Relaxed surfaces of LaMnRhSi2 (I-4m2)

Miller indices refer to the conventional cell with roughly a = 4.1 Å, c = 10.0 Å. A slab's termination, or an adsorbate's site, needn't be the most stable one. Unless it was free, the lattice is the bulk crystal's, which may come from another functional.

A (001) slab (8 La, 8 Mn, 8 Rh and 16 Si atoms), relaxed in r2SCAN:
40
Lattice="8.2162 0 0 0 8.2351 0 0 0 26.1582" pbc="T T F"
La 4.101 0 8.154
La 8.209 4.118 8.154
Si 2.053 2.06 9.189
Si 6.161 2.058 9.189
Si 2.053 6.175 9.189
Si 6.161 6.178 9.189
Mn 1.939 0 10.465
Mn 6.271 0 10.461
Rh 8.214 2.046 10.483
Rh 4.106 2.071 10.483
Mn 2.163 4.118 10.461
Mn 6.047 4.118 10.465
Rh 4.106 6.164 10.483
Rh 8.214 6.189 10.483
Si 4.107 0 11.724
Si -0.001 4.118 11.724
Si 8.212 0 11.923
Si 4.104 4.118 11.923
La 2.061 2.06 13.075
La 6.169 2.057 13.075
La 2.061 6.175 13.075
La 6.169 6.178 13.075
Si 4.108 0 14.284
Si 0 4.118 14.284
Si 0.003 0 14.452
Si 4.111 4.118 14.452
Rh 2.079 0 15.68
Rh 6.147 0 15.68
Mn 4.109 1.978 15.69
Mn 0.001 2.139 15.69
Rh 2.039 4.118 15.68
Rh 6.188 4.118 15.68
Mn 0.001 6.096 15.69
Mn 4.109 6.257 15.69
Si 2.049 2.058 17.008
Si 6.157 2.059 17.008
Si 2.049 6.177 17.008
Si 6.157 6.176 17.008
La 8.214 0 18.067
La 4.106 4.118 18.067

A (001) slab (4 La, 4 Mn, 4 Rh and 8 Si atoms), relaxed in r2SCAN with the first 10 atoms held:
20
Lattice="4.1175 0 0 0 8.2162 0 0 0 24.8976" pbc="T T F"
Mn 0 2.052 10.459
Rh 2.059 4.107 10.457
Mn 0 6.16 10.459
Rh 2.059 8.215 10.457
Si 0 4.107 11.818
Si 0 8.215 11.818
La 2.059 2.057 13.079
La 2.059 6.165 13.079
Si 0 0 14.372
Si 0 4.108 14.372
La 0 0.001 8.011
La 0 4.109 8.011
Si 2.059 2.054 9.095
Si 2.059 6.162 9.095
Rh 0 2.053 15.658
Mn 2.059 4.102 15.727
Rh 0 6.161 15.658
Mn 2.059 8.21 15.727
Si 2.059 2.037 16.859
Si 2.059 6.145 16.859

A (103) slab (4 La, 4 Mn, 4 Rh and 8 Si atoms, net moment 0.5 μB), relaxed in r2SCAN with the first 10 atoms held:
20
Lattice="4.1175 0 0 -2.0588 8.101 0 0 0 24.9762" pbc="T T F"
Rh 2.059 5.408 10.487
Si 2.059 2.974 10.797
La 0 0.575 11.145
Si 0 6.291 11.523
Mn 0 3.846 11.822
Rh 2.059 2.283 13.154
Si 0 7.95 13.464
La 2.059 5.551 13.812
Si 0 3.167 14.19
Mn 0 0.722 14.489
Rh 0 0.38 8.185
Si 2.059 6.1 8.184
La 0 3.765 8.408
Si 2.059 1.381 8.801
Mn 0 6.967 9.157
Rh 0 7.27 15.807
Si 0 4.757 16.115
La 2.059 2.334 16.517
Si 0 0.044 16.816
Mn 2.059 5.755 17.009

A (104) slab (20 La, 20 Mn, 20 Rh and 40 Si atoms), relaxed in r2SCAN with the first 30 atoms held:
100
Lattice="8.2162 0 0 -4.1088 19.5423 0 0 0 26.785" pbc="T T F"
Mn 0.002 0.96 12.279
Mn 4.11 0.96 12.279
Si 0 3.419 12.252
Si 4.108 3.419 12.252
La 2.051 5.85 12.271
La 6.159 5.85 12.271
Si 0.001 8.264 12.316
Si 4.11 8.264 12.316
Rh 0.001 10.732 12.277
Rh 4.109 10.732 12.277
Si 2.056 0.228 13.425
Si 6.164 0.228 13.425
Rh 2.055 2.696 13.385
Rh 6.163 2.696 13.385
Mn -2.052 12.466 13.387
Mn 2.056 12.466 13.387
Si -2.054 14.926 13.36
Si 2.054 14.926 13.36
La -0.003 17.357 13.379
La 4.105 17.357 13.379
Mn 0.002 4.43 14.495
Mn 4.11 4.43 14.495
Si 0 6.89 14.469
Si 4.108 6.89 14.469
La 2.051 9.321 14.487
La 6.159 9.321 14.487
Si 0.001 11.734 14.533
Si 4.11 11.734 14.533
Rh 0.001 14.202 14.493
Rh 4.109 14.202 14.493
Si 0.003 16.044 7.943
Si 4.111 16.044 7.943
Mn -0.003 13.643 8.011
Mn 4.105 13.643 8.011
La -2.054 18.26 8.029
La 2.054 18.26 8.029
La -0.007 10.313 8.974
La 4.101 10.313 8.974
Si -2.059 12.739 9.01
Si 2.049 12.739 9.01
Rh -2.052 15.292 8.995
Rh 2.056 15.292 8.995
Mn 2.053 5.604 9.084
Mn 6.161 5.604 9.084
Si 2.054 7.992 9.056
Si 6.162 7.992 9.056
Si -0.005 19.512 10.005
Si 4.104 19.512 10.005
La 2.048 2.335 10.079
La 6.156 2.335 10.079
Si -0.001 4.725 10.102
Si 4.107 4.725 10.102
Rh 0.002 7.251 10.101
Rh 4.11 7.251 10.101
Mn 0.003 17.063 10.156
Mn 4.111 17.063 10.156
Si -2.055 11.456 11.142
Si 2.053 11.456 11.142
Mn 2.053 9.025 11.237
Mn 6.161 9.025 11.237
La -0.005 13.884 11.193
La 4.103 13.884 11.193
Si -2.051 16.31 11.218
Si 2.057 16.31 11.218
Rh -2.057 18.782 11.16
Rh 2.051 18.782 11.16
Rh 2.055 6.127 15.531
Rh 6.164 6.127 15.531
La -0.006 1.317 15.605
La 4.103 1.317 15.605
Mn -2.055 15.914 15.602
Mn 2.053 15.914 15.602
Si -2.053 18.379 15.561
Si 2.055 18.379 15.561
Si 2.053 3.702 15.693
Si 6.161 3.702 15.693
Rh 0.001 17.607 16.623
Rh 4.109 17.607 16.623
Mn -0.004 7.909 16.674
Mn 4.104 7.909 16.674
Si -0.003 10.446 16.717
Si 4.105 10.446 16.717
Si 0.006 15.192 16.722
Si 4.114 15.192 16.722
La -2.05 12.85 16.781
La 2.058 12.85 16.781
Rh 2.05 9.478 17.453
Rh 6.158 9.478 17.453
Si 2.053 7.118 17.737
Si 6.161 7.118 17.737
Mn -2.052 19.426 17.758
Mn 2.056 19.426 17.758
Si 2.053 2.403 17.853
Si 6.161 2.403 17.853
La -0.007 4.8 17.885
La 4.101 4.8 17.885
Rh -0.002 1.424 18.616
Rh 4.106 1.424 18.616
Si 0.009 18.656 18.663
Si 4.117 18.656 18.663

A (116) slab (14 La, 14 Mn, 14 Rh and 28 Si atoms), relaxed in r2SCAN:
70
Lattice="10.1869 0 0 0.0232 11.6328 0 0 0 25.4646" pbc="T T F"
Si 3.458 0.005 8.049
Si 3.47 5.821 8.049
Mn 5.336 1.512 8.245
Mn 5.348 7.328 8.245
La 0.32 5.787 8.289
La 0.332 11.604 8.289
Rh 5.302 4.448 8.492
Rh 5.313 10.265 8.492
Si 7.318 5.772 8.6
Si 7.33 11.588 8.6
Si 0.855 2.871 9.326
Si 0.867 8.688 9.326
La 7.951 2.878 9.669
Mn 2.795 4.285 9.749
La 7.963 8.694 9.669
Mn 2.806 10.101 9.749
Rh 2.798 1.482 9.775
Rh 2.81 7.299 9.775
Si 4.782 2.887 10.198
Si 4.793 8.704 10.198
Si 8.575 5.812 10.784
Si 8.587 11.628 10.784
Mn 0.293 1.449 11.247
Rh 0.308 4.354 11.224
La 5.445 5.794 11.217
Mn 0.305 7.265 11.247
Rh 0.32 10.17 11.224
La 5.456 11.61 11.217
Si 2.25 5.808 11.609
Si 2.262 11.624 11.609
Si 6.121 2.887 12.323
Si 6.132 8.703 12.323
Rh 8.03 1.421 12.732
La 2.931 2.893 12.698
Mn 8.032 4.364 12.723
Rh 8.042 7.238 12.732
La 2.943 8.71 12.698
Mn 8.044 10.18 12.723
Si 9.949 2.897 13.15
Si 9.961 8.713 13.15
Si 3.644 5.792 13.838
Si 3.656 11.608 13.838
Mn 5.564 1.441 14.22
Rh 5.579 4.349 14.228
La 0.456 5.789 14.219
Mn 5.575 7.257 14.22
Rh 5.591 10.165 14.228
La 0.468 11.606 14.219
Si 7.518 5.799 14.681
Si 7.53 11.616 14.681
Si 1.113 2.879 15.261
Si 1.125 8.695 15.261
Rh 3.09 1.467 15.681
Mn 3.125 4.237 15.665
Rh 3.101 7.283 15.681
Mn 3.137 10.054 15.665
La 8.117 2.879 15.774
La 8.128 8.696 15.774
Si 5.057 2.879 16.189
Si 5.069 8.696 16.189
Si 8.772 5.774 16.851
Si 8.783 11.59 16.851
Rh 0.609 4.448 16.962
Rh 0.621 10.264 16.962
Mn 0.532 1.529 17.222
La 5.594 5.784 17.182
Mn 0.544 7.345 17.222
La 5.606 11.6 17.182
Si 2.44 5.79 17.365
Si 2.451 11.607 17.365
